Relaxed point defects in Fe (Im-3m)

Each is one defect in a periodic cell, named by the atoms that it adds and removes. Nearby atoms may have rearranged, and its site needn't be the most stable one. Unless it was free, the lattice is the bulk crystal's, which may come from another functional.

He in place of one Fe atom (Fe54He, net moment 145.4 μB), relaxed in r2SCAN with the lattice free:
55
Lattice="-8.6376 0 0 0 -8.6374 0.0001 -8.6376 -8.6374 8.6685" pbc="T T T"
Fe -8.643 -5.759 0.008
Fe -5.75 -5.759 0.008
Fe -8.643 -2.885 0.008
Fe -5.75 -2.885 0.008
Fe -2.878 -0.003 0.002
Fe -5.586 -8.641 0.102
Fe -0.169 -8.641 0.102
Fe -7.196 -4.322 1.438
Fe -4.31 -4.322 1.441
Fe -1.445 -4.322 1.441
Fe -10.101 -10.103 1.473
Fe -7.196 -10.104 1.489
Fe -4.292 -10.103 1.473
Fe -10.101 -7.178 1.473
Fe -7.196 -7.176 1.49
Fe -4.292 -7.178 1.473
Fe -11.515 -8.641 2.905
Fe -8.643 -8.641 2.894
Fe -5.75 -8.641 2.894
Fe -11.515 -5.751 2.895
Fe -8.64 -5.753 2.887
Fe -5.753 -5.753 2.887
Fe -11.515 -2.893 2.894
Fe -8.64 -2.891 2.887
Fe -5.753 -2.891 2.887
Fe -12.946 -10.084 4.33
Fe -10.084 -10.084 4.33
Fe -7.196 -10.087 4.323
Fe -12.946 -7.197 4.33
Fe -10.084 -7.197 4.33
Fe -7.196 -7.194 4.323
Fe -10.086 -4.322 4.323
Fe -7.196 -4.322 4.312
Fe -4.307 -4.322 4.323
Fe -8.659 -11.545 5.745
Fe -5.734 -11.545 5.745
Fe -8.66 -8.641 5.728
Fe -5.732 -8.641 5.728
Fe -8.659 -5.736 5.744
Fe -5.734 -5.736 5.745
Fe -11.515 -14.392 5.777
Fe -11.515 -11.527 5.777
Fe -11.515 -8.641 5.779
Fe -7.196 -15.667 7.115
Fe -7.196 -10.251 7.116
Fe -12.952 -12.959 7.227
Fe -10.079 -12.959 7.227
Fe -7.196 -12.959 7.215
Fe -12.952 -10.087 7.209
Fe -10.078 -10.087 7.209
Fe -12.952 -7.194 7.209
Fe -10.078 -7.194 7.209
He -15.834 -8.638 7.942
Fe -11.515 -14.396 8.659
Fe -11.515 -11.523 8.659
